Relaxed structures: P63/mmc Co(0001) on Fm-3m PbF2(111)

3 cells of Co(0001) on 1 of PbF2(111), with [01-10] along [10-1]; the film is strained by −2.4% and −2.4% in the plane and +2.7% along its normal. The learned potential PET-MAD placed the film on the substrate, for up to three pairs of terminations. DFT then relaxed up to 6 Å on each side of the interface, with the rest of the substrate held and the rest of the film rigid, and the same atoms of each slab alone.

The interface (Co18F12Pb6), relaxed in r2SCAN+rVV10:
36
Lattice="4.1675 0 0 -2.0838 3.6092 0 0 0 44.8" pbc="T T F"
F -0.001 0.006 7.041
Pb 2.077 1.208 7.704
F -0.001 2.412 8.63
F 2.085 1.206 10.165
Pb -0.003 2.409 11.091
F 0 0 11.961
F 0 2.406 13.662
Pb 0 0 14.513
F 2.084 1.203 15.364
F 0 0 17.065
Pb 2.084 1.203 17.916
F 0 2.406 18.767
F 2.084 1.203 20.468
Pb -0.001 2.406 21.318
F 4.166 0 22.186
F -0.001 2.408 23.83
Pb 4.166 0.001 24.695
F 2.082 1.203 25.29
Co 2.079 1.204 27.36
Co 4.162 0.001 27.673
Co -0.004 2.407 27.668
Co 2.758 0.029 29.571
Co 0.722 1.207 29.57
Co 2.761 2.383 29.57
Co -0.007 2.404 31.619
Co 2.077 3.607 31.615
Co 2.076 1.2 31.691
Co 2.773 0.001 33.64
Co 0.689 1.204 33.64
Co 2.773 2.407 33.64
Co 4.162 0.001 35.696
Co 2.078 1.204 35.696
Co -0.006 2.407 35.696
Co 2.773 0.001 37.751
Co 0.689 1.204 37.751
Co 2.773 2.407 37.751

The strained slab of P63/mmc Co(0001) alone (Co18), relaxed in r2SCAN+rVV10:
18
Lattice="4.1675 0 0 -2.0838 3.6092 0 0 0 24" pbc="T T F"
Co 2.073 1.202 6.982
Co -0.01 2.405 6.982
Co 2.073 3.608 6.982
Co 2.77 0.003 8.94
Co 0.686 1.206 8.94
Co 2.77 2.409 8.94
Co 2.072 1.201 11.029
Co -0.011 2.404 11.029
Co 2.072 3.607 11.029
Co 2.768 0 13.027
Co 0.685 1.203 13.027
Co 2.768 2.406 13.027
Co 4.158 0 15.082
Co 2.074 1.203 15.082
Co -0.01 2.406 15.082
Co 2.768 0 17.138
Co 0.685 1.203 17.138
Co 2.768 2.406 17.138
